Relaxed point defects in Ag5Ga6O12 (Pmmn)

Each is one defect in a periodic cell, named by the atoms that it adds and removes. Nearby atoms may have rearranged, and its site needn't be the most stable one. Unless it was free, the lattice is the bulk crystal's, which may come from another functional.

One O vacancy (Ag20Ga24O47), relaxed in r2SCAN:
91
Lattice="0 0 -10.2933 8.9256 0 5.1467 0 -12.2703 0" pbc="T T T"
Ga 0.721 -12.262 -8.981
Ga 0.764 -6.143 -8.995
O 2.264 -5.187 -8.138
Ag 2.226 -3.133 -8.119
O 2.163 -1.044 -8.09
O 0.741 -11.264 -7.284
O 3.744 -11.286 -7.344
Ag 0.76 -9.18 -7.251
Ag 3.742 -9.198 -7.297
O 0.741 -7.122 -7.28
O 3.758 -7.141 -7.271
Ga 2.216 -12.224 -6.375
Ga 2.254 -6.186 -6.392
Ga 5.26 -6.072 -6.422
Ga 5.253 -0.007 -6.445
O 0.754 -5.115 -5.583
O 3.744 -5.12 -5.575
O 6.718 -5.127 -5.574
Ag 0.709 -3.063 -5.568
Ag 3.764 -3.068 -5.599
O 0.703 -0.987 -5.561
O 3.739 -0.993 -5.625
O 6.722 -0.968 -5.632
O 2.253 -11.251 -4.718
O 5.208 -11.252 -4.742
O 8.22 -11.252 -4.724
Ag 5.183 -9.184 -4.74
Ag 8.206 -9.18 -4.728
O 2.244 -7.136 -4.71
O 5.209 -7.139 -4.724
O 8.215 -7.132 -4.716
Ga 0.82 -12.208 -3.863
Ga 3.707 -12.216 -3.915
Ga 0.783 -6.181 -3.877
Ga 3.703 -6.186 -3.868
Ga 6.699 -6.093 -3.897
Ga 6.707 -0.025 -3.946
Ag 5.233 -3.12 -3.065
O 5.208 -1.043 -3.104
O 5.2 -5.16 -3.003
O 2.241 -5.122 -2.985
O 8.203 -5.116 -3.018
Ag 2.264 -3.061 -2.989
Ag 8.155 -3.064 -3.005
O 2.287 -0.977 -2.966
O 8.154 -0.989 -2.992
O 6.673 -11.265 -2.189
Ag 0.781 -9.18 -2.154
Ag 6.69 -9.182 -2.163
O 6.718 -7.128 -2.186
O 0.768 -11.265 -2.121
O 3.787 -11.271 -2.105
Ag 3.756 -9.184 -2.127
O 0.754 -7.119 -2.127
O 3.727 -7.131 -2.127
Ga 5.236 -0.138 -1.456
Ga 2.26 -12.239 -1.274
Ga 8.152 -12.245 -1.276
Ga 2.247 -6.116 -1.281
Ga 8.159 -6.067 -1.277
Ga 5.251 -6.134 -1.238
O 0.759 -5.127 -0.415
O 3.713 -5.116 -0.424
O 6.714 -5.117 -0.443
Ag 0.746 -3.068 -0.409
Ag 3.802 -3.053 -0.418
O 0.795 -0.987 -0.396
O 3.808 -0.919 -0.379
O 6.603 -0.832 -0.381
Ag 2.291 -9.199 0.449
Ag 8.21 -9.184 0.429
O 5.206 -7.151 0.429
O 2.241 -7.14 0.426
O 8.213 -7.146 0.413
O 2.297 -11.286 0.466
O 8.198 -11.249 0.452
Ga 6.678 -6.139 1.22
Ga 3.775 -6.192 1.279
Ga 6.854 -0.137 1.337
Ga 3.598 -0.156 1.381
O 8.203 -5.158 2.12
Ag 5.266 -3.055 2.113
Ag 8.211 -3.116 2.15
O 5.224 -0.937 2.053
O 5.222 -5.109 2.152
O 8.284 -1.039 2.167
O 6.703 -11.266 2.899
Ag 6.696 -9.181 2.922
O 6.707 -7.129 2.972
Ga 8.161 -6.087 3.859
Ga 8.205 -0.03 3.879
